Relaxed structures from a DFT study of these cases:
- a 2-atom Rh cluster on TiN(111), with a full layer of O in the places of the next N
- a single Rh adatom on TiN(111), with a full layer of O in the places of the next N
- a 3-atom Rh cluster on TiN(111), with a full layer of O in the places of the next N
- a 4-atom Rh cluster on TiN(111), with a full layer of O in the places of the next N
- a 5-atom Rh cluster on TiN(111), with a full layer of O in the places of the next N
- a 6-atom Rh cluster on TiN(111), with a full layer of O in the places of the next N

They can include metastable forms and reference structures, such as a clean host or a free molecule. Learned potentials proposed many of the starting structures, and made any amorphous part.

A slab (N36O24Rh2Ti48), relaxed in r2SCAN+rVV10 with the first 48 atoms held:
110
Lattice="10.3475 0 0 -5.1737 8.9612 0 0 0 27.7" pbc="T T F"
O 1.725 0 2
O 6.898 0 2
O -0.862 1.494 2
O 4.311 1.494 2
O 1.725 2.987 2
O 6.898 2.987 2
O -0.862 4.481 2
O 4.311 4.481 2
O -3.449 5.974 2
O 1.725 5.974 2
O -0.862 7.468 2
O 4.311 7.468 2
Ti 3.449 0 2.95
Ti 8.623 0 2.95
Ti 0.862 1.494 2.95
Ti 6.036 1.494 2.95
Ti -1.725 2.987 2.95
Ti 3.449 2.987 2.95
Ti 0.862 4.481 2.95
Ti 6.036 4.481 2.95
Ti -1.725 5.974 2.95
Ti 3.449 5.974 2.95
Ti -4.312 7.468 2.95
Ti 0.862 7.468 2.95
N 0 0 4.17
N 5.174 0 4.17
N 2.587 1.494 4.17
N 7.761 1.494 4.17
N 0 2.987 4.17
N 5.174 2.987 4.17
N -2.587 4.481 4.17
N 2.587 4.481 4.17
N 0 5.974 4.17
N 5.174 5.974 4.17
N -2.587 7.468 4.17
N 2.587 7.468 4.17
Ti 1.725 0 5.389
Ti 6.898 0 5.389
Ti -0.862 1.494 5.389
Ti 4.311 1.494 5.389
Ti 1.725 2.987 5.389
Ti 6.898 2.987 5.389
Ti -0.862 4.481 5.389
Ti 4.311 4.481 5.389
Ti -3.449 5.974 5.389
Ti 1.725 5.974 5.389
Ti -0.862 7.468 5.389
Ti 4.311 7.468 5.389
N 3.448 0 6.598
N 0.856 1.488 6.606
N 6.041 1.491 6.604
N 3.448 2.996 6.609
N 8.622 2.979 6.609
N 0.868 4.483 6.604
N 6.029 4.486 6.606
N -1.726 5.974 6.598
N 3.447 5.984 6.618
N 0.87 7.468 6.613
N 6.029 7.468 6.611
N 3.447 8.952 6.618
Ti 5.161 0.012 7.786
Ti 10.341 0 7.828
Ti 2.584 1.489 7.787
Ti 7.76 1.481 7.829
Ti 0.009 2.995 7.784
Ti 5.183 2.979 7.783
Ti -2.589 4.485 7.787
Ti 2.587 4.493 7.83
Ti -0.013 5.962 7.786
Ti 5.167 5.974 7.829
Ti -2.59 7.467 7.786
Ti 2.582 7.468 7.88
N 1.74 0.002 9.039
N 4.315 1.501 9.044
N 1.724 2.992 9.041
N 6.897 2.983 9.041
N -0.859 4.474 9.044
N -3.434 5.973 9.039
N -0.88 7.468 9.037
N 6.893 0.011 9.051
N 9.48 1.478 9.068
N 4.306 4.496 9.069
N 1.719 5.963 9.052
N 4.32 7.468 9.101
Ti 0.805 7.468 10.182
Ti 3.418 0.013 10.308
Ti 0.862 1.529 10.292
Ti 6.059 1.46 10.285
Ti -1.703 2.981 10.278
Ti 3.471 2.995 10.279
Ti 6.034 4.446 10.291
Ti 0.884 4.514 10.284
Ti -1.756 5.962 10.308
Ti -4.304 7.468 10.274
Ti 3.498 6.031 10.392
Ti 3.499 8.906 10.39
O 0.101 0.048 11.22
O 2.585 1.503 11.204
O 0.008 2.997 11.215
O 5.182 2.976 11.215
O 7.759 4.471 11.204
O 5.276 5.927 11.22
O -2.564 7.468 11.216
O 5.043 0.079 11.324
O 7.773 1.598 11.302
O 2.599 4.376 11.303
O -0.131 5.896 11.324
O 3.387 7.466 12.018
Rh 1.776 6.257 12.106
Rh 1.777 8.678 12.105

A slab (N36O24Rh2Ti48, net moment 2.6 μB), relaxed in RPBE with the first 48 atoms held:
110
Lattice="10.3475 0 0 -5.1737 8.9612 0 0 0 27.7" pbc="T T F"
O 1.725 0 2
O 6.898 0 2
O -0.862 1.494 2
O 4.311 1.494 2
O 1.725 2.987 2
O 6.898 2.987 2
O -0.862 4.481 2
O 4.311 4.481 2
O -3.449 5.974 2
O 1.725 5.974 2
O -0.862 7.468 2
O 4.311 7.468 2
Ti 3.449 0 2.95
Ti 8.623 0 2.95
Ti 0.862 1.494 2.95
Ti 6.036 1.494 2.95
Ti -1.725 2.987 2.95
Ti 3.449 2.987 2.95
Ti 0.862 4.481 2.95
Ti 6.036 4.481 2.95
Ti -1.725 5.974 2.95
Ti 3.449 5.974 2.95
Ti -4.312 7.468 2.95
Ti 0.862 7.468 2.95
N 0 0 4.17
N 5.174 0 4.17
N 2.587 1.494 4.17
N 7.761 1.494 4.17
N 0 2.987 4.17
N 5.174 2.987 4.17
N -2.587 4.481 4.17
N 2.587 4.481 4.17
N 0 5.974 4.17
N 5.174 5.974 4.17
N -2.587 7.468 4.17
N 2.587 7.468 4.17
Ti 1.725 0 5.389
Ti 6.898 0 5.389
Ti -0.862 1.494 5.389
Ti 4.311 1.494 5.389
Ti 1.725 2.987 5.389
Ti 6.898 2.987 5.389
Ti -0.862 4.481 5.389
Ti 4.311 4.481 5.389
Ti -3.449 5.974 5.389
Ti 1.725 5.974 5.389
Ti -0.862 7.468 5.389
Ti 4.311 7.468 5.389
N 0.86 1.49 6.642
N 6.036 1.489 6.64
N 3.446 2.985 6.637
N 8.62 2.986 6.638
N 0.858 4.482 6.64
N 6.033 4.482 6.642
N -1.726 5.977 6.642
N 3.449 5.975 6.643
N -4.311 7.467 6.642
N 0.865 7.467 6.639
N -1.725 8.958 6.642
N 3.451 8.958 6.643
Ti 2.586 1.489 7.867
Ti 7.761 1.492 7.878
Ti -0.005 2.986 7.866
Ti 5.167 2.981 7.856
Ti -2.588 4.48 7.862
Ti 2.58 4.473 7.864
Ti -0.005 5.981 7.875
Ti 5.171 5.977 7.877
Ti -2.591 7.468 7.885
Ti 2.585 7.467 7.879
Ti 5.172 8.949 7.889
Ti -0.001 8.952 7.88
N -0.866 1.505 9.124
N 4.312 1.496 9.127
N 1.729 2.996 9.122
N 6.902 2.983 9.122
N -0.864 4.483 9.13
N 4.306 4.473 9.122
N -3.453 5.98 9.14
N 1.725 5.974 9.133
N -0.858 7.466 9.136
N 4.317 7.464 9.148
N -3.452 8.953 9.138
N 1.723 8.96 9.134
Ti 0.87 1.524 10.344
Ti 3.455 0 10.361
Ti 8.612 0.018 10.362
Ti 6.035 1.482 10.387
Ti -1.71 2.987 10.408
Ti 3.45 2.981 10.409
Ti 6.065 4.44 10.363
Ti 0.873 4.493 10.387
Ti -1.715 5.98 10.387
Ti 3.449 5.984 10.358
Ti -4.31 7.469 10.4
Ti 0.852 7.475 10.402
O 5.175 0.005 11.365
O -0.027 0.108 11.412
O 2.589 1.503 11.357
O 7.75 1.512 11.358
O -0.003 3.005 11.353
O 5.167 2.975 11.352
O 2.581 4.465 11.365
O 7.762 4.47 11.357
O 5.199 5.859 11.397
O 0.006 5.969 11.366
O -2.543 7.47 11.449
O 2.553 7.489 11.442
Rh 4.021 6.681 12.935
Rh -4.191 8.028 12.951

A slab (N36O24Rh2Ti48, net moment 1 μB), relaxed in PBEsol with the first 48 atoms held:
110
Lattice="10.3475 0 0 -5.1737 8.9612 0 0 0 27.7" pbc="T T F"
O 1.725 0 2
O 6.898 0 2
O -0.862 1.494 2
O 4.311 1.494 2
O 1.725 2.987 2
O 6.898 2.987 2
O -0.862 4.481 2
O 4.311 4.481 2
O -3.449 5.974 2
O 1.725 5.974 2
O -0.862 7.468 2
O 4.311 7.468 2
Ti 3.449 0 2.95
Ti 8.623 0 2.95
Ti 0.862 1.494 2.95
Ti 6.036 1.494 2.95
Ti -1.725 2.987 2.95
Ti 3.449 2.987 2.95
Ti 0.862 4.481 2.95
Ti 6.036 4.481 2.95
Ti -1.725 5.974 2.95
Ti 3.449 5.974 2.95
Ti -4.312 7.468 2.95
Ti 0.862 7.468 2.95
N 0 0 4.17
N 5.174 0 4.17
N 2.587 1.494 4.17
N 7.761 1.494 4.17
N 0 2.987 4.17
N 5.174 2.987 4.17
N -2.587 4.481 4.17
N 2.587 4.481 4.17
N 0 5.974 4.17
N 5.174 5.974 4.17
N -2.587 7.468 4.17
N 2.587 7.468 4.17
Ti 1.725 0 5.389
Ti 6.898 0 5.389
Ti -0.862 1.494 5.389
Ti 4.311 1.494 5.389
Ti 1.725 2.987 5.389
Ti 6.898 2.987 5.389
Ti -0.862 4.481 5.389
Ti 4.311 4.481 5.389
Ti -3.449 5.974 5.389
Ti 1.725 5.974 5.389
Ti -0.862 7.468 5.389
Ti 4.311 7.468 5.389
N 0.861 1.487 6.593
N 6.04 1.486 6.591
N 3.453 2.988 6.586
N 8.623 2.979 6.589
N 0.863 4.489 6.584
N 6.034 4.481 6.595
N -1.734 5.976 6.591
N 3.452 5.981 6.599
N 0.864 7.468 6.593
N 6.03 7.469 6.601
N -1.732 8.956 6.588
N 3.454 8.956 6.6
Ti 2.593 1.49 7.778
Ti 7.764 1.486 7.8
Ti 0.009 2.996 7.759
Ti 5.181 2.976 7.774
Ti 2.58 4.471 7.776
Ti 7.766 4.465 7.766
Ti -0.015 5.975 7.773
Ti 5.176 5.967 7.795
Ti -2.593 7.468 7.798
Ti 2.577 7.474 7.804
Ti -0.018 8.955 7.77
Ti 5.171 8.958 7.826
N 4.316 1.49 9.005
N 9.478 1.488 9.019
N 1.741 3.017 8.985
N 6.904 2.977 9.007
N -0.866 4.477 9.002
N 4.31 4.48 9.011
N 1.722 5.973 9.011
N 6.887 5.99 9.043
N -0.871 7.463 9.005
N -3.461 8.94 9.045
N 1.739 8.949 9.036
N 4.308 7.477 9.074
Ti 3.438 0.011 10.221
Ti 6.033 1.454 10.229
Ti 0.903 1.586 10.16
Ti -1.699 2.955 10.231
Ti 3.473 2.998 10.243
Ti 6.076 4.415 10.227
Ti 0.864 4.503 10.241
Ti 0.812 7.466 10.225
Ti -1.747 5.955 10.253
Ti 3.437 5.957 10.259
Ti 6.007 7.489 10.359
Ti 3.456 8.905 10.425
O 5.156 0.001 11.178
O 2.614 1.527 11.176
O 7.75 1.489 11.194
O 0 3.031 11.165
O 5.179 2.962 11.17
O 2.568 4.451 11.177
O 7.774 4.452 11.174
O 5.234 5.808 11.241
O -0.017 5.953 11.169
O 0.016 0.297 11.261
O -2.475 7.434 11.275
O 2.385 7.434 11.304
Rh 4.183 7.209 12.257
Rh -3.933 8.3 12.581

A slab (N36O24Rh2Ti48, net moment 4.6 μB), relaxed in RPBE with the first 48 atoms held:
110
Lattice="10.3475 0 0 -5.1737 8.9612 0 0 0 27.7" pbc="T T F"
O 1.725 0 2
O 6.898 0 2
O -0.862 1.494 2
O 4.311 1.494 2
O 1.725 2.987 2
O 6.898 2.987 2
O -0.862 4.481 2
O 4.311 4.481 2
O -3.449 5.974 2
O 1.725 5.974 2
O -0.862 7.468 2
O 4.311 7.468 2
Ti 3.449 0 2.95
Ti 8.623 0 2.95
Ti 0.862 1.494 2.95
Ti 6.036 1.494 2.95
Ti -1.725 2.987 2.95
Ti 3.449 2.987 2.95
Ti 0.862 4.481 2.95
Ti 6.036 4.481 2.95
Ti -1.725 5.974 2.95
Ti 3.449 5.974 2.95
Ti -4.312 7.468 2.95
Ti 0.862 7.468 2.95
N 0 0 4.17
N 5.174 0 4.17
N 2.587 1.494 4.17
N 7.761 1.494 4.17
N 0 2.987 4.17
N 5.174 2.987 4.17
N -2.587 4.481 4.17
N 2.587 4.481 4.17
N 0 5.974 4.17
N 5.174 5.974 4.17
N -2.587 7.468 4.17
N 2.587 7.468 4.17
Ti 1.725 0 5.389
Ti 6.898 0 5.389
Ti -0.862 1.494 5.389
Ti 4.311 1.494 5.389
Ti 1.725 2.987 5.389
Ti 6.898 2.987 5.389
Ti -0.862 4.481 5.389
Ti 4.311 4.481 5.389
Ti -3.449 5.974 5.389
Ti 1.725 5.974 5.389
Ti -0.862 7.468 5.389
Ti 4.311 7.468 5.389
N 3.449 -0.001 6.64
N 8.623 0.002 6.642
N 0.861 1.495 6.642
N 6.035 1.492 6.642
N -1.725 2.988 6.64
N 3.449 2.985 6.642
N 0.864 4.481 6.642
N 6.036 4.48 6.638
N -1.724 5.974 6.638
N 3.45 5.974 6.64
N -4.312 7.468 6.638
N 0.864 7.467 6.642
Ti 2.585 1.491 7.873
Ti 7.759 1.496 7.872
Ti -0.001 2.989 7.873
Ti 5.175 2.99 7.87
Ti -2.588 4.483 7.871
Ti 2.589 4.481 7.872
Ti -0.003 5.974 7.871
Ti 5.176 5.974 7.871
Ti -2.588 7.465 7.871
Ti 2.59 7.467 7.873
Ti -5.172 8.959 7.871
Ti -0.002 8.959 7.873
N 1.728 0.008 9.13
N 6.898 0 9.135
N -0.864 1.497 9.136
N 4.31 1.491 9.136
N 1.725 2.987 9.135
N 6.901 2.981 9.13
N -0.858 4.474 9.13
N 4.304 4.48 9.13
N -3.449 5.974 9.122
N 1.728 5.974 9.136
N -0.858 7.474 9.13
N 4.304 7.468 9.13
Ti 6.029 4.469 10.337
Ti -1.709 5.975 10.335
Ti -4.319 7.482 10.333
Ti 8.625 0.005 10.395
Ti 0.858 1.495 10.397
Ti 6.031 1.493 10.397
Ti -1.731 2.999 10.402
Ti 3.451 2.983 10.395
Ti 0.866 4.485 10.396
Ti 3.463 5.975 10.404
Ti 0.865 7.464 10.395
Ti -1.732 8.949 10.403
O -0.002 0.003 11.356
O 2.584 1.491 11.359
O 7.757 1.497 11.36
O 0 2.991 11.36
O 5.173 2.984 11.356
O -2.597 4.499 11.407
O 2.591 4.48 11.36
O 0.003 5.974 11.356
O 5.195 5.975 11.406
O -2.599 7.447 11.406
O 2.591 7.469 11.36
O -0.001 8.958 11.359
Rh 6.892 5.959 13.135
Rh 6.847 5.816 15.407

A slab (N36O24Rh2Ti48, net moment 3.4 μB), relaxed in PBEsol with the first 48 atoms held:
110
Lattice="10.3475 0 0 -5.1737 8.9612 0 0 0 27.7" pbc="T T F"
O 1.725 0 2
O 6.898 0 2
O -0.862 1.494 2
O 4.311 1.494 2
O 1.725 2.987 2
O 6.898 2.987 2
O -0.862 4.481 2
O 4.311 4.481 2
O -3.449 5.974 2
O 1.725 5.974 2
O -0.862 7.468 2
O 4.311 7.468 2
Ti 3.449 0 2.95
Ti 8.623 0 2.95
Ti 0.862 1.494 2.95
Ti 6.036 1.494 2.95
Ti -1.725 2.987 2.95
Ti 3.449 2.987 2.95
Ti 0.862 4.481 2.95
Ti 6.036 4.481 2.95
Ti -1.725 5.974 2.95
Ti 3.449 5.974 2.95
Ti -4.312 7.468 2.95
Ti 0.862 7.468 2.95
N 0 0 4.17
N 5.174 0 4.17
N 2.587 1.494 4.17
N 7.761 1.494 4.17
N 0 2.987 4.17
N 5.174 2.987 4.17
N -2.587 4.481 4.17
N 2.587 4.481 4.17
N 0 5.974 4.17
N 5.174 5.974 4.17
N -2.587 7.468 4.17
N 2.587 7.468 4.17
Ti 1.725 0 5.389
Ti 6.898 0 5.389
Ti -0.862 1.494 5.389
Ti 4.311 1.494 5.389
Ti 1.725 2.987 5.389
Ti 6.898 2.987 5.389
Ti -0.862 4.481 5.389
Ti 4.311 4.481 5.389
Ti -3.449 5.974 5.389
Ti 1.725 5.974 5.389
Ti -0.862 7.468 5.389
Ti 4.311 7.468 5.389
N 0.865 1.489 6.59
N 6.039 1.498 6.589
N -1.726 2.99 6.595
N 3.451 2.992 6.589
N 0.857 4.481 6.59
N 6.038 4.484 6.597
N -1.728 5.975 6.597
N 3.452 5.974 6.595
N -4.309 7.464 6.597
N 0.857 7.468 6.59
N -1.726 8.959 6.595
N 3.452 8.957 6.59
Ti -0.001 0.002 7.782
Ti 5.181 0.011 7.778
Ti 2.592 1.505 7.778
Ti 7.766 1.483 7.778
Ti 0.007 2.978 7.779
Ti 5.172 2.984 7.783
Ti -2.587 4.482 7.808
Ti 2.574 4.48 7.778
Ti 0.003 5.974 7.782
Ti 5.175 5.975 7.808
Ti -2.587 7.467 7.808
Ti 2.575 7.469 7.778
N 6.899 0 9.012
N -0.861 1.492 9.014
N 4.313 1.496 9.013
N 1.724 2.988 9.012
N 6.897 2.989 9.021
N -0.865 4.486 9.024
N 4.314 4.48 9.021
N -3.449 5.976 9.037
N 1.722 5.974 9.014
N -0.863 7.464 9.022
N 4.317 7.468 9.025
N -3.453 8.958 9.023
Ti 3.475 0.044 10.244
Ti 0.872 1.479 10.24
Ti 6.049 1.509 10.239
Ti 3.456 3.005 10.239
Ti 8.641 2.953 10.249
Ti 0.843 4.478 10.241
Ti 3.407 5.972 10.248
Ti 0.845 7.47 10.24
Ti 3.457 8.944 10.241
Ti 6.044 4.495 10.277
Ti -1.744 5.975 10.285
Ti -4.3 7.45 10.287
O -0.004 0.009 11.185
O 5.185 0.01 11.175
O 2.59 1.508 11.175
O 7.765 1.481 11.176
O 0.008 2.979 11.176
O 5.17 2.98 11.184
O 2.573 4.477 11.176
O 0.009 5.975 11.185
O 2.575 7.471 11.175
O 7.81 4.375 11.254
O 5.054 5.96 11.254
O -2.518 7.581 11.256
Rh -3.436 6.016 12.326
Rh -3.372 6.22 14.61

A slab (N36O24Rh3Ti48, net moment 0.9 μB), relaxed in r2SCAN+rVV10 with the first 48 atoms held:
111
Lattice="10.3475 0 0 -5.1737 8.9612 0 0 0 27.7" pbc="T T F"
O 1.725 0 2
O 6.898 0 2
O -0.862 1.494 2
O 4.311 1.494 2
O 1.725 2.987 2
O 6.898 2.987 2
O -0.862 4.481 2
O 4.311 4.481 2
O -3.449 5.974 2
O 1.725 5.974 2
O -0.862 7.468 2
O 4.311 7.468 2
Ti 3.449 0 2.95
Ti 8.623 0 2.95
Ti 0.862 1.494 2.95
Ti 6.036 1.494 2.95
Ti -1.725 2.987 2.95
Ti 3.449 2.987 2.95
Ti 0.862 4.481 2.95
Ti 6.036 4.481 2.95
Ti -1.725 5.974 2.95
Ti 3.449 5.974 2.95
Ti -4.312 7.468 2.95
Ti 0.862 7.468 2.95
N 0 0 4.17
N 5.174 0 4.17
N 2.587 1.494 4.17
N 7.761 1.494 4.17
N 0 2.987 4.17
N 5.174 2.987 4.17
N -2.587 4.481 4.17
N 2.587 4.481 4.17
N 0 5.974 4.17
N 5.174 5.974 4.17
N -2.587 7.468 4.17
N 2.587 7.468 4.17
Ti 1.725 0 5.389
Ti 6.898 0 5.389
Ti -0.862 1.494 5.389
Ti 4.311 1.494 5.389
Ti 1.725 2.987 5.389
Ti 6.898 2.987 5.389
Ti -0.862 4.481 5.389
Ti 4.311 4.481 5.389
Ti -3.449 5.974 5.389
Ti 1.725 5.974 5.389
Ti -0.862 7.468 5.389
Ti 4.311 7.468 5.389
N 3.446 0.011 6.595
N 8.619 0.004 6.611
N 0.851 1.498 6.607
N 6.041 1.502 6.615
N 3.45 2.987 6.604
N 8.618 2.989 6.62
N 0.856 4.472 6.605
N 6.042 4.473 6.618
N -1.728 5.968 6.61
N 3.451 5.963 6.605
N 0.866 7.471 6.595
N 6.033 7.46 6.597
Ti 2.571 1.499 7.804
Ti 7.765 1.501 7.845
Ti -0.013 2.988 7.85
Ti 5.16 2.994 7.826
Ti 2.575 4.466 7.812
Ti 0.008 5.978 7.785
Ti 5.176 5.973 7.813
Ti -2.593 7.484 7.776
Ti 2.587 7.453 7.793
Ti -0.014 8.947 7.791
Ti 5.177 8.945 7.789
Ti 7.759 4.471 7.861
N 4.309 1.491 9.043
N 1.72 2.984 9.047
N 1.729 5.976 9.039
N 6.887 5.982 9.038
N -0.839 7.507 9.008
N 4.319 7.453 9.038
N 1.718 8.946 9.032
N -3.449 8.956 9.035
N 9.464 1.509 9.094
N 6.909 2.99 9.127
N -0.877 4.456 9.091
N 4.33 4.47 9.076
Ti 0.847 1.476 10.246
Ti 0.855 4.504 10.241
Ti -1.634 6.082 10.168
Ti 3.451 0.028 10.298
Ti 6.031 1.478 10.284
Ti 3.374 2.982 10.283
Ti 3.468 5.935 10.288
Ti -4.276 7.441 10.273
Ti 0.908 7.481 10.303
Ti 3.517 8.899 10.259
Ti 6.02 4.406 10.407
Ti 8.577 3 10.547
O 2.578 1.472 11.225
O 2.581 4.481 11.228
O -2.571 4.8 11.235
O 0.016 6.009 11.215
O 5.18 5.989 11.249
O 2.594 7.431 11.214
O -2.581 7.502 11.214
O -0.019 8.926 11.22
O 5.187 8.929 11.222
O 7.75 1.248 11.275
O 5.018 2.937 11.315
O 0.087 2.974 11.331
Rh 6.844 2.7 12.375
Rh -1.169 3.269 13
Rh 7.441 4.981 13.149

A slab (N36O24Rh3Ti48, net moment 5.7 μB), relaxed in r2SCAN+rVV10 with the first 48 atoms held:
111
Lattice="10.3475 0 0 -5.1737 8.9612 0 0 0 27.7" pbc="T T F"
O 1.725 0 2
O 6.898 0 2
O -0.862 1.494 2
O 4.311 1.494 2
O 1.725 2.987 2
O 6.898 2.987 2
O -0.862 4.481 2
O 4.311 4.481 2
O -3.449 5.974 2
O 1.725 5.974 2
O -0.862 7.468 2
O 4.311 7.468 2
Ti 3.449 0 2.95
Ti 8.623 0 2.95
Ti 0.862 1.494 2.95
Ti 6.036 1.494 2.95
Ti -1.725 2.987 2.95
Ti 3.449 2.987 2.95
Ti 0.862 4.481 2.95
Ti 6.036 4.481 2.95
Ti -1.725 5.974 2.95
Ti 3.449 5.974 2.95
Ti -4.312 7.468 2.95
Ti 0.862 7.468 2.95
N 0 0 4.17
N 5.174 0 4.17
N 2.587 1.494 4.17
N 7.761 1.494 4.17
N 0 2.987 4.17
N 5.174 2.987 4.17
N -2.587 4.481 4.17
N 2.587 4.481 4.17
N 0 5.974 4.17
N 5.174 5.974 4.17
N -2.587 7.468 4.17
N 2.587 7.468 4.17
Ti 1.725 0 5.389
Ti 6.898 0 5.389
Ti -0.862 1.494 5.389
Ti 4.311 1.494 5.389
Ti 1.725 2.987 5.389
Ti 6.898 2.987 5.389
Ti -0.862 4.481 5.389
Ti 4.311 4.481 5.389
Ti -3.449 5.974 5.389
Ti 1.725 5.974 5.389
Ti -0.862 7.468 5.389
Ti 4.311 7.468 5.389
N 3.453 0 6.605
N 8.624 0 6.606
N 0.865 1.492 6.609
N 6.039 1.494 6.608
N 3.448 2.988 6.609
N 8.621 2.987 6.609
N 0.861 4.478 6.607
N 6.034 4.483 6.607
N -1.726 5.973 6.608
N 3.447 5.973 6.609
N -4.309 7.468 6.609
N 0.865 7.466 6.608
Ti 5.179 -0.001 7.816
Ti 2.593 1.486 7.819
Ti 7.768 1.485 7.822
Ti -0.001 2.982 7.816
Ti 5.176 2.989 7.811
Ti 2.581 4.48 7.819
Ti 7.754 4.479 7.82
Ti 0.002 5.97 7.811
Ti 5.173 5.977 7.816
Ti -2.58 7.472 7.819
Ti 2.594 7.474 7.823
Ti 5.169 8.96 7.816
N 1.735 0 9.052
N 6.903 0 9.056
N 4.303 1.494 9.057
N 9.483 1.493 9.06
N 1.728 2.995 9.056
N 6.898 2.993 9.057
N -0.861 4.48 9.062
N 4.313 4.481 9.062
N 1.724 5.967 9.057
N 6.902 5.966 9.056
N -0.871 7.467 9.057
N 4.309 7.468 9.06
Ti 0.875 1.506 10.245
Ti 6.015 1.506 10.244
Ti -4.298 7.455 10.241
Ti 0.841 7.454 10.244
Ti 3.459 -0.001 10.327
Ti 8.623 0 10.266
Ti -1.724 2.986 10.296
Ti 3.445 2.986 10.301
Ti 0.854 4.475 10.323
Ti 6.027 4.487 10.326
Ti -1.728 5.975 10.302
Ti 3.449 5.975 10.295
O 2.594 1.487 11.238
O -0.002 2.98 11.236
O 5.172 2.997 11.23
O 2.58 4.476 11.23
O 7.753 4.485 11.23
O -0.002 5.965 11.23
O 5.172 5.981 11.237
O -2.58 7.474 11.238
O 0.044 -0.001 11.285
O 5.194 0.001 11.253
O 7.731 1.531 11.283
O 2.557 7.431 11.282
Rh 2.383 8.96 12.856
Rh 4.968 8.929 13.378
Rh 3.403 8.931 15.05

A slab (N36O24Rh3Ti48, net moment 5 μB), relaxed in r2SCAN+rVV10 with the first 48 atoms held:
111
Lattice="10.3475 0 0 -5.1737 8.9612 0 0 0 27.7" pbc="T T F"
O 1.725 0 2
O 6.898 0 2
O -0.862 1.494 2
O 4.311 1.494 2
O 1.725 2.987 2
O 6.898 2.987 2
O -0.862 4.481 2
O 4.311 4.481 2
O -3.449 5.974 2
O 1.725 5.974 2
O -0.862 7.468 2
O 4.311 7.468 2
Ti 3.449 0 2.95
Ti 8.623 0 2.95
Ti 0.862 1.494 2.95
Ti 6.036 1.494 2.95
Ti -1.725 2.987 2.95
Ti 3.449 2.987 2.95
Ti 0.862 4.481 2.95
Ti 6.036 4.481 2.95
Ti -1.725 5.974 2.95
Ti 3.449 5.974 2.95
Ti -4.312 7.468 2.95
Ti 0.862 7.468 2.95
N 0 0 4.17
N 5.174 0 4.17
N 2.587 1.494 4.17
N 7.761 1.494 4.17
N 0 2.987 4.17
N 5.174 2.987 4.17
N -2.587 4.481 4.17
N 2.587 4.481 4.17
N 0 5.974 4.17
N 5.174 5.974 4.17
N -2.587 7.468 4.17
N 2.587 7.468 4.17
Ti 1.725 0 5.389
Ti 6.898 0 5.389
Ti -0.862 1.494 5.389
Ti 4.311 1.494 5.389
Ti 1.725 2.987 5.389
Ti 6.898 2.987 5.389
Ti -0.862 4.481 5.389
Ti 4.311 4.481 5.389
Ti -3.449 5.974 5.389
Ti 1.725 5.974 5.389
Ti -0.862 7.468 5.389
Ti 4.311 7.468 5.389
N 3.451 0.006 6.602
N 8.618 0.003 6.606
N 0.858 1.498 6.602
N 6.039 1.498 6.61
N 3.452 2.987 6.605
N 8.619 2.987 6.611
N 0.856 4.478 6.604
N 6.037 4.477 6.611
N -1.728 5.973 6.609
N 3.445 5.969 6.601
N 0.86 7.471 6.602
N 6.035 7.466 6.601
Ti 0 0.001 7.795
Ti 5.172 -0.001 7.811
Ti 2.575 1.499 7.804
Ti 7.754 1.503 7.841
Ti -0.005 2.987 7.822
Ti 5.171 2.985 7.825
Ti 2.571 4.474 7.803
Ti 7.757 4.477 7.83
Ti 0 5.979 7.797
Ti 5.163 5.986 7.801
Ti -2.589 7.482 7.793
Ti 2.582 7.46 7.795
N 1.723 2.991 9.05
N -3.454 5.984 9.044
N 1.721 5.974 9.048
N 4.321 7.45 9.033
N -0.856 7.479 9.044
N -3.445 8.956 9.042
N -0.868 1.508 9.06
N 4.321 1.496 9.062
N 6.899 2.992 9.1
N -0.87 4.472 9.07
N 4.309 4.483 9.051
N 1.715 8.959 9.053
Ti 0.865 1.478 10.243
Ti 3.488 8.899 10.228
Ti 3.463 0.028 10.292
Ti 6.061 1.513 10.343
Ti 3.412 2.986 10.281
Ti 0.855 4.485 10.28
Ti 6.037 4.471 10.303
Ti -1.685 6.031 10.273
Ti 3.459 5.953 10.291
Ti -4.295 7.463 10.293
Ti 0.888 7.486 10.298
Ti 8.598 2.99 10.358
O 2.579 1.49 11.222
O 2.581 4.487 11.224
O -2.548 4.63 11.249
O 0.005 5.991 11.224
O 5.16 5.997 11.226
O 2.59 7.444 11.215
O -2.586 7.49 11.217
O -5.169 8.957 11.226
O -0.006 8.954 11.236
O 7.802 1.328 11.256
O 0.044 2.972 11.301
O 5.065 2.974 11.3
Rh 6.638 3.523 12.635
Rh 8.968 2.327 12.861
Rh -2.076 3.912 14.485
